Relaxed structures from a DFT study of randomly placed Re vacancies in Re2Al (I4/mmm); 6.2 per 100 lattice sites, or 9% of the Re sites

They can include metastable forms, forms that only their symmetry keeps from distorting, and reference structures, such as a clean host or a free molecule. Many lattices were held, and may come from another functional. Learned potentials proposed many of the starting structures, and made any amorphous part.

A periodic cell (70 Al and 127 Re atoms), relaxed in PBEsol with the lattice free:
197
Lattice="0.0016 8.9258 -9.3553 14.8834 0.0129 0.0096 -0.0165 -11.9223 -9.3753" pbc="T T T"
Re 1.445 -4.463 -17.181
Re 10.399 -4.472 -17.159
Re 4.42 -1.503 -17.228
Re 7.464 -1.503 -17.158
Re 10.394 -1.466 -17.155
Re 13.396 -1.502 -17.196
Re 1.478 -1.527 -17.087
Re 5.982 -3.005 -15.708
Re 11.904 -2.97 -15.698
Re 5.943 -0.023 -15.721
Re 14.841 -0.023 -15.706
Re 2.976 -2.987 -15.619
Re 8.88 -2.993 -15.621
Re 14.829 -2.996 -15.565
Re 8.917 -0.013 -15.559
Re 2.987 -0.017 -15.545
Re 11.904 -0.033 -15.547
Al 1.489 -4.513 -14.084
Al 4.488 -4.513 -14.107
Al 7.396 -4.508 -14.122
Al 1.328 1.495 -14.084
Al 10.471 -4.423 -14.025
Al 13.285 -4.416 -13.998
Al 10.447 -1.563 -13.967
Al 4.552 -1.489 -14.04
Al 1.388 -1.45 -14.006
Al 4.58 1.392 -13.968
Al 7.358 1.429 -13.954
Al 10.417 1.464 -14.01
Al 13.507 1.486 -14.047
Al 13.342 -1.474 -13.886
Al 7.346 -1.383 -13.94
Re 8.914 -8.92 -12.495
Re 2.986 -5.972 -12.499
Re 5.925 -5.98 -12.476
Re 8.912 -5.953 -12.528
Re 14.855 -5.958 -12.502
Re 2.988 -2.999 -12.534
Re 5.93 -3.046 -12.466
Re 8.863 -3.025 -12.478
Re 2.95 -0.031 -12.453
Re 2.96 2.967 -12.537
Re 0.003 -8.975 -12.429
Re 2.955 -8.96 -12.378
Re 5.938 -8.905 -12.443
Re 11.873 -8.894 -12.424
Re 11.892 -5.993 -12.449
Re 0.004 -3.024 -12.416
Re 8.916 2.854 -12.378
Re 11.886 2.89 -12.425
Re 14.873 3.007 -12.423
Re 11.879 0.026 -12.319
Re 8.932 0.058 -12.335
Re 5.928 3.007 -12.337
Re 7.431 -1.47 -11.053
Re 13.394 -1.5 -11.07
Re 4.475 1.458 -11.097
Re 1.456 -7.394 -10.97
Re 1.499 -4.484 -10.966
Re 7.43 -4.501 -10.953
Re 13.345 -4.454 -10.997
Re 10.421 -4.443 -11.007
Re 1.454 -1.489 -11.028
Re 4.5 -1.482 -11.035
Re 10.41 -1.546 -11.027
Re 1.461 1.461 -11.048
Re 13.465 1.452 -11.004
Re 1.566 4.499 -11.025
Re 7.47 4.51 -11.028
Re 10.46 4.478 -11.029
Re 13.31 4.475 -10.98
Re 4.425 4.617 -11.026
Re 4.498 -10.387 -10.915
Re 7.447 -10.39 -10.922
Re 4.442 -7.427 -10.885
Re 7.456 -7.419 -10.934
Re 10.38 -7.421 -10.937
Re 13.402 -7.426 -10.909
Re 4.432 -4.477 -10.927
Al 0.057 -9.05 -9.483
Al 6.019 0.047 -9.451
Al 8.928 0.102 -9.501
Al 11.832 2.846 -9.455
Al 2.996 2.928 -9.451
Al 6.028 2.876 -9.482
Al 8.944 2.861 -9.527
Al 11.89 -11.839 -9.361
Al 2.849 -8.96 -9.399
Al 8.945 -8.914 -9.363
Al -0.009 -3.003 -9.361
Al 2.938 -2.96 -9.369
Al 5.958 -2.968 -9.366
Al 8.902 -2.965 -9.388
Al 11.922 -2.989 -9.381
Al 0.004 -0.038 -9.419
Al 2.963 -0.014 -9.401
Al 11.821 0.045 -9.438
Al 0.019 2.995 -9.423
Al 8.933 6.022 -9.402
Al 14.857 5.951 -9.409
Al 6.038 8.83 -9.373
Al 8.935 8.879 -9.381
Al 5.972 -8.88 -9.337
Al 11.889 -8.895 -9.347
Al 2.93 -5.937 -9.328
Al 5.954 -5.944 -9.329
Al 8.958 -5.912 -9.347
Al 11.883 -5.92 -9.329
Al 14.854 -5.911 -9.319
Al 2.931 5.944 -9.345
Al 11.897 5.896 -9.347
Al 6.033 5.975 -9.342
Re 4.473 4.418 -7.873
Re 4.423 -7.435 -7.767
Re 4.457 -4.471 -7.766
Re 7.461 -4.449 -7.751
Re 1.471 -1.474 -7.766
Re 4.464 -1.457 -7.819
Re 7.468 -1.458 -7.803
Re 10.38 -1.486 -7.826
Re 13.397 -1.474 -7.796
Re 1.486 1.455 -7.798
Re 4.48 1.461 -7.832
Re 13.4 1.48 -7.828
Re 1.474 4.431 -7.803
Re 7.47 4.402 -7.831
Re 10.408 4.421 -7.839
Re 13.385 4.435 -7.806
Re 4.446 7.45 -7.804
Re 13.422 7.451 -7.833
Re 1.458 -7.415 -7.723
Re 7.467 -7.394 -7.743
Re 10.396 -7.429 -7.72
Re 13.395 -7.41 -7.738
Re 1.428 -4.491 -7.676
Re 13.409 -4.47 -7.69
Re 10.383 -4.434 -7.725
Re 7.464 1.45 -7.693
Re 10.384 1.475 -7.72
Re 5.992 5.953 -6.391
Re 3.004 -2.95 -6.28
Re 5.946 -2.953 -6.309
Re 11.877 -2.92 -6.258
Re 11.904 -0.017 -6.301
Re 2.994 2.948 -6.284
Re 5.933 2.968 -6.271
Re 2.983 5.927 -6.316
Re 11.914 5.95 -6.288
Re 8.9 5.986 -6.347
Re 14.864 5.959 -6.262
Re 3.011 -5.954 -6.216
Re 5.953 -5.934 -6.193
Re 11.872 -5.931 -6.232
Re 8.922 -2.935 -6.152
Re 14.853 -2.905 -6.192
Re 8.934 -0.057 -6.164
Re 2.992 -0.007 -6.214
Re 5.93 -0.036 -6.207
Re 14.872 0.011 -6.189
Re 14.871 2.943 -6.247
Re 8.944 2.973 -6.226
Re 11.908 2.962 -6.238
Re 8.898 -5.919 -6.144
Al 1.463 -4.439 -4.706
Al 1.499 4.427 -4.695
Al 13.414 4.439 -4.672
Al 4.466 4.457 -4.705
Al 7.422 4.484 -4.709
Al 10.407 4.505 -4.723
Al 13.313 -4.435 -4.634
Al 4.494 -4.318 -4.55
Al 1.594 -1.546 -4.583
Al 7.344 -1.54 -4.558
Al 10.484 1.373 -4.557
Al 13.318 1.423 -4.593
Al 1.509 1.487 -4.621
Al 4.482 1.467 -4.626
Al 7.417 1.476 -4.647
Al 7.384 -4.36 -4.545
Al 10.441 -4.355 -4.521
Al 4.454 -1.58 -4.508
Al 10.561 -1.46 -4.503
Al 13.266 -1.426 -4.524
Re 14.821 -2.973 -3.046
Re 0.036 -0.004 -3.039
Re 2.996 0.04 -2.967
Re 8.868 -0.032 -3.003
Re 8.933 -2.885 -2.934
Re 5.95 -0.032 -2.949
Re 1.541 -1.573 -1.698
Re 13.205 -1.48 -1.664
Re 13.326 1.463 -1.675
Re 4.488 -1.589 -1.616
Re 10.62 -1.426 -1.633
Re 10.422 1.482 -1.614
Al 0.07 0.021 -0.153
Al 2.893 0.047 -0.102

A periodic cell (70 Al and 127 Re atoms), relaxed in PBEsol with the lattice free:
197
Lattice="2.9799 -8.9482 9.3363 -13.4088 1.5098 4.6855 -2.9607 -11.9474 -9.3583" pbc="T T T"
Re -4.422 -10.473 -7.686
Re -8.861 -11.842 -6.445
Re -6.011 -11.951 -6.302
Re -2.932 -11.97 -6.263
Re -2.961 -8.973 -6.249
Al -7.495 -13.394 -4.666
Al -4.47 -13.422 -4.699
Al -4.487 -10.454 -4.663
Al -13.396 -10.432 -4.724
Al -4.52 -7.52 -4.716
Al -10.331 -10.462 -4.626
Al -7.491 -10.5 -4.641
Re -14.884 -8.939 -3.166
Re -11.916 -8.95 -3.157
Re -5.965 -14.945 -3.109
Re -2.974 -14.904 -3.076
Re -14.891 -11.921 -3.142
Re -11.929 -11.925 -3.108
Re -5.936 -11.942 -3.069
Re -2.945 -11.932 -3.098
Re -2.977 -8.981 -3.097
Re -5.947 -6.032 -3.097
Re -2.994 -5.956 -3.15
Re -5.984 -8.954 -3.042
Re -8.894 -8.892 -3.014
Re -7.427 -4.509 -1.754
Re -10.398 -13.396 -1.657
Re -1.531 -16.356 -1.574
Re -13.376 -13.441 -1.595
Re -7.472 -13.427 -1.57
Re -4.456 -13.427 -1.627
Re -10.404 -10.465 -1.63
Re -7.478 -10.55 -1.641
Re -13.401 -10.431 -1.6
Re -13.381 -7.5 -1.584
Re -10.434 -7.452 -1.625
Re -4.442 -7.461 -1.608
Re -1.485 -7.46 -1.612
Re -1.465 -4.511 -1.604
Re -7.425 -16.392 -1.459
Re -4.47 -16.382 -1.481
Re -1.475 -13.396 -1.498
Re -4.453 -10.454 -1.515
Re -1.478 -10.455 -1.539
Re -4.493 -4.511 -1.506
Al -8.886 -8.887 -0.089
Al -6.087 -8.843 -0.102
Al -2.955 -18.073 -0.028
Al -14.865 -14.867 0.035
Al -14.826 -11.956 0.038
Al -8.995 -11.96 -0.012
Al -11.909 -11.935 0.001
Al -14.882 -8.96 0.005
Al -11.867 -8.948 -0.002
Al -2.942 -8.947 0.018
Al 0.01 -8.938 0.019
Al -14.856 -5.967 -0.005
Al -11.876 -5.977 0.013
Al -8.86 -5.964 -0.007
Al -6.113 -5.974 0.025
Al -2.962 -5.976 -0.006
Al -8.819 -3.015 -0.014
Al -6.101 -3.006 -0.014
Al -2.936 -3.018 -0.015
Al 0.001 -3.01 -0.009
Al -5.83 -18.018 0.056
Al -9.067 -14.962 0.104
Al -11.885 -14.934 0.114
Al -5.87 -14.8 0.081
Al -3.028 -14.782 0.122
Al -5.882 -11.992 0.07
Al -3.042 -11.988 0.106
Al 0.02 -11.906 0.077
Re -1.471 -16.462 1.468
Re -7.405 -16.425 1.525
Re -7.458 -10.412 1.514
Re -13.406 -4.45 1.537
Re -10.417 -1.477 1.516
Re -4.464 -1.533 1.512
Re -1.484 -1.471 1.522
Re -4.434 -16.435 1.638
Re -7.469 -13.401 1.578
Re -13.381 -10.414 1.618
Re -10.421 -10.394 1.573
Re -4.511 -10.352 1.603
Re -1.478 -10.446 1.637
Re -13.39 -7.477 1.59
Re -10.339 -7.443 1.636
Re -4.487 -7.45 1.555
Re -1.495 -7.428 1.587
Re -4.456 -4.474 1.583
Re -1.471 -4.479 1.588
Re -7.452 -1.465 1.603
Re -13.455 -16.396 1.746
Re -13.347 -13.419 1.712
Re -10.453 -13.407 1.706
Re -1.402 -13.405 1.661
Re -10.367 -4.468 1.665
Re -7.502 -7.431 1.755
Re -11.902 -17.899 2.936
Re -5.933 -18.006 2.974
Re -2.999 -17.975 3.025
Re -8.908 -17.854 3.023
Re -8.927 -14.913 2.998
Re -5.915 -14.85 3.003
Re -2.958 -14.914 3.029
Re -3.058 -11.951 2.978
Re -5.964 -5.937 3.022
Re -8.908 -2.965 3.012
Re -5.986 -3.005 3.046
Re -0.02 -14.996 3.064
Re -8.916 -11.889 3.064
Re -5.971 -11.936 3.052
Re -5.988 -8.953 3.147
Re -2.999 -8.913 3.132
Re 0 -8.883 3.068
Re -11.928 -5.964 3.058
Re -2.98 -5.961 3.113
Re 0.021 -5.944 3.12
Re -11.915 -2.973 3.071
Re -2.978 -2.96 3.075
Re 0.015 -2.966 3.084
Re -11.94 -0.042 3.081
Re -8.903 0.006 3.108
Re -11.882 -11.841 3.156
Re -8.932 -9.014 3.161
Re -11.879 -8.932 3.176
Al -13.365 -16.398 4.53
Al 1.415 -13.37 4.547
Al 1.378 -10.585 4.536
Al -1.417 -10.536 4.548
Al -7.38 -16.432 4.57
Al -4.451 -16.448 4.639
Al -10.477 -16.343 4.553
Al -13.276 -13.483 4.621
Al -4.442 -13.428 4.614
Al -1.483 -13.371 4.611
Al -10.302 -4.567 4.592
Al -7.487 -4.512 4.619
Al -10.423 -1.502 4.638
Al -10.404 -13.387 4.714
Al -4.489 -10.436 4.701
Al -1.5 -7.451 4.727
Al -10.377 -7.381 4.652
Al -7.478 -7.362 4.663
Al -4.504 -7.424 4.695
Al 1.484 -7.399 4.743
Al -13.393 -4.465 4.671
Al -4.502 -4.467 4.684
Al -1.464 -4.463 4.695
Al -7.303 -1.36 4.732
Al -7.49 -13.349 4.755
Al -10.314 -10.488 4.847
Al -7.488 -10.51 4.767
Re -8.939 -14.955 6.224
Re -5.939 -14.973 6.184
Re 0.047 -8.98 6.246
Re -11.886 -2.988 6.233
Re -8.946 -2.976 6.189
Re -11.894 -14.931 6.303
Re -0.024 -11.973 6.302
Re -5.897 -11.911 6.291
Re -2.927 -11.885 6.259
Re -3.01 -9.039 6.276
Re -11.918 -8.925 6.318
Re -8.895 -8.806 6.332
Re -5.998 -5.963 6.334
Re 0.023 -5.959 6.343
Re -11.878 -5.906 6.261
Re -2.995 -5.89 6.286
Re -5.935 -2.996 6.28
Re -11.942 -11.912 6.363
Re -5.966 -8.93 6.358
Re -8.917 -6.008 6.413
Re -7.467 -10.491 7.617
Re -10.352 -13.402 7.732
Re -7.414 -13.442 7.726
Re 1.522 -10.485 7.694
Re -10.345 -10.428 7.712
Re -1.488 -7.48 7.657
Re -4.46 -7.428 7.704
Re -7.475 -4.402 7.701
Re -1.456 -10.44 7.802
Re -10.489 -7.407 7.84
Re -10.416 -4.419 7.854
Al -5.989 -8.999 9.157
Al 2.922 -8.853 9.207
Al -8.864 -11.969 9.296
Al -2.977 -8.946 9.321
Al -8.848 -8.85 9.265
Al 0.042 -8.834 9.303
Al -6.137 -5.966 9.313
Al -8.833 -5.867 9.432
Re -10.404 -10.459 10.827
Re -4.569 -7.449 10.803
Re -10.458 -7.456 10.89
Re -7.44 -7.494 10.993

A periodic cell (70 Al and 127 Re atoms), relaxed in PBEsol with the lattice free:
197
Lattice="-8.9738 2.9819 -9.3029 1.4959 13.4266 4.6538 11.9539 2.9801 -9.2929" pbc="T T T"
Al 2.981 5.966 -18.566
Re 3.058 8.997 -15.621
Re 3.035 11.881 -15.528
Re 0.069 6.003 -15.433
Re 3.007 5.96 -15.448
Al -1.583 4.565 -13.954
Al 1.547 4.463 -13.908
Al 1.582 10.359 -13.873
Al 1.533 13.383 -13.94
Al 4.532 13.35 -13.869
Al 4.495 16.43 -13.923
Al 4.405 7.519 -13.834
Al 1.666 7.553 -13.82
Al 4.496 10.449 -13.835
Re 0.042 5.981 -12.411
Re -0.038 8.934 -12.374
Re 0.02 11.903 -12.367
Re 2.987 14.962 -12.387
Re 5.973 5.99 -12.303
Re 6.025 8.977 -12.285
Re 2.991 11.938 -12.276
Re 5.955 14.914 -12.334
Re 2.973 17.901 -12.323
Re 5.964 17.918 -12.336
Re 3.025 5.882 -12.229
Re 7.511 4.498 -11.022
Re -1.584 7.359 -11.026
Re 4.494 10.504 -10.971
Re 7.493 16.385 -10.956
Re -4.47 4.542 -10.93
Re -1.548 4.546 -10.899
Re -4.517 7.408 -10.895
Re 4.438 7.53 -10.937
Re 7.535 7.469 -10.875
Re 1.489 10.378 -10.882
Re -1.534 10.458 -10.914
Re 7.506 10.506 -10.932
Re -1.511 13.398 -10.929
Re 7.476 13.407 -10.924
Re 1.472 13.455 -10.931
Re 1.41 4.461 -10.833
Re 1.471 7.486 -10.84
Re 4.515 13.422 -10.837
Re 1.497 16.378 -10.767
Re 4.485 16.392 -10.792
Al 6.003 3.017 -9.391
Al 3.09 5.872 -9.355
Al 5.89 5.876 -9.431
Al -2.994 11.917 -9.35
Al -5.968 3.018 -9.328
Al 8.931 5.905 -9.274
Al -2.984 6.003 -9.27
Al -6.031 8.878 -9.284
Al -2.915 8.871 -9.251
Al -0.11 8.897 -9.251
Al 3.02 8.99 -9.341
Al 6.001 8.979 -9.318
Al 8.947 8.975 -9.285
Al 6.033 11.947 -9.329
Al 8.98 11.959 -9.266
Al -6.072 6.022 -9.24
Al -0.092 6.083 -9.234
Al 0.065 11.959 -9.246
Al 2.844 11.982 -9.19
Al 0.033 14.788 -9.226
Al 2.952 14.828 -9.209
Al 8.897 14.93 -9.197
Al 6.124 14.999 -9.167
Al 6.04 17.827 -9.176
Al 8.873 17.771 -9.177
Re 1.529 4.478 -7.769
Re 4.506 7.421 -7.788
Re 7.467 7.416 -7.751
Re -4.521 10.455 -7.797
Re 4.495 10.483 -7.763
Re -4.51 13.407 -7.753
Re -1.524 16.414 -7.762
Re -7.454 4.42 -7.682
Re -1.535 4.426 -7.747
Re 7.429 4.432 -7.657
Re -4.516 4.47 -7.743
Re 10.448 4.46 -7.705
Re -4.513 7.431 -7.68
Re 10.388 7.444 -7.657
Re 1.543 7.46 -7.665
Re 10.461 10.422 -7.687
Re -1.51 10.451 -7.657
Re 7.473 10.454 -7.707
Re -1.573 13.412 -7.683
Re 4.536 13.353 -7.705
Re 1.424 16.472 -7.738
Re 4.565 4.444 -7.623
Re 1.481 10.349 -7.641
Re 7.494 13.395 -7.575
Re 10.412 13.469 -7.602
Re 4.475 16.395 -7.608
Re 10.496 16.398 -7.627
Re 0.027 2.914 -6.351
Re 0.003 5.992 -6.399
Re -6.075 8.896 -6.353
Re 2.864 14.814 -6.408
Re 2.925 2.957 -6.3
Re -2.948 5.99 -6.299
Re 5.975 8.944 -6.282
Re -3.011 8.968 -6.334
Re 0.071 12.023 -6.326
Re 0.016 14.915 -6.293
Re 5.938 14.905 -6.303
Re -3.04 2.967 -6.205
Re -6.038 5.983 -6.188
Re 3.029 5.98 -6.19
Re 5.982 6.016 -6.167
Re 3.082 8.94 -6.233
Re 8.939 8.919 -6.166
Re -5.981 11.91 -6.188
Re -3.064 11.912 -6.199
Re 2.996 11.941 -6.171
Re 8.977 11.862 -6.156
Re 11.962 11.942 -6.155
Re -5.965 14.937 -6.219
Re -3.036 14.944 -6.248
Re 12.007 14.922 -6.206
Re -5.971 2.969 -6.141
Re 8.945 5.954 -6.128
Re 5.968 11.895 -6.105
Al -1.436 7.523 -4.782
Al 1.382 7.547 -4.772
Al -1.354 10.348 -4.82
Al 4.505 1.542 -4.693
Al 4.51 4.375 -4.697
Al -4.474 4.519 -4.656
Al -1.449 4.467 -4.74
Al 1.437 4.492 -4.73
Al 1.402 10.341 -4.745
Al -1.509 13.439 -4.703
Al 7.583 13.575 -4.714
Al 10.383 13.555 -4.656
Al -1.51 16.41 -4.701
Al 4.505 16.401 -4.689
Al 10.381 16.359 -4.686
Al 7.383 4.406 -4.646
Al -4.52 7.527 -4.611
Al 7.38 7.538 -4.55
Al 4.552 7.552 -4.566
Al -4.581 10.3 -4.615
Al 4.554 10.336 -4.554
Al -4.514 13.446 -4.642
Al 1.52 13.476 -4.626
Al 4.424 13.586 -4.557
Al 1.521 16.319 -4.616
Al 7.385 10.337 -4.534
Re -0.019 5.991 -3.151
Re 2.967 5.969 -3.178
Re -2.967 11.896 -3.187
Re -0.025 11.915 -3.163
Re -2.928 3.021 -3.123
Re -0.016 2.976 -3.133
Re 2.955 2.973 -3.13
Re -2.922 5.982 -3.136
Re 2.912 8.917 -3.052
Re -2.899 8.959 -3.101
Re 2.972 11.893 -3.107
Re 5.997 12.002 -3.088
Re 8.974 11.98 -3.119
Re -3 14.934 -3.107
Re -0.074 14.888 -3.062
Re 5.925 5.929 -3.029
Re -0.011 8.94 -2.996
Re 6.09 14.997 -3.043
Re 8.938 15.004 -2.875
Re 1.486 4.484 -1.662
Re 4.515 10.397 -1.681
Re 1.507 13.418 -1.666
Re 4.462 13.485 -1.657
Re 1.495 1.515 -1.554
Re 4.466 7.442 -1.612
Re 1.462 10.466 -1.57
Re -1.545 13.382 -1.564
Re -1.451 1.526 -1.537
Re -1.475 4.483 -1.53
Re -1.478 7.424 -1.523
Re 1.479 7.397 -1.533
Re -1.514 10.496 -1.548
Re 7.493 13.388 -1.533
Al 3.018 11.937 -0.054
Al 2.957 14.9 -0.073
Al -0.056 8.997 0.035
Al 2.976 8.971 -0.039
Al 5.918 11.922 -0.045
Al 0.009 11.958 0.005
Al -0.004 14.881 -0.026
Al 0.076 3.059 0.092
Al 0.067 5.865 0.109
Re 4.47 13.452 1.518
Re 1.464 7.518 1.591
Re 1.508 10.45 1.577
Re 1.525 13.449 1.572
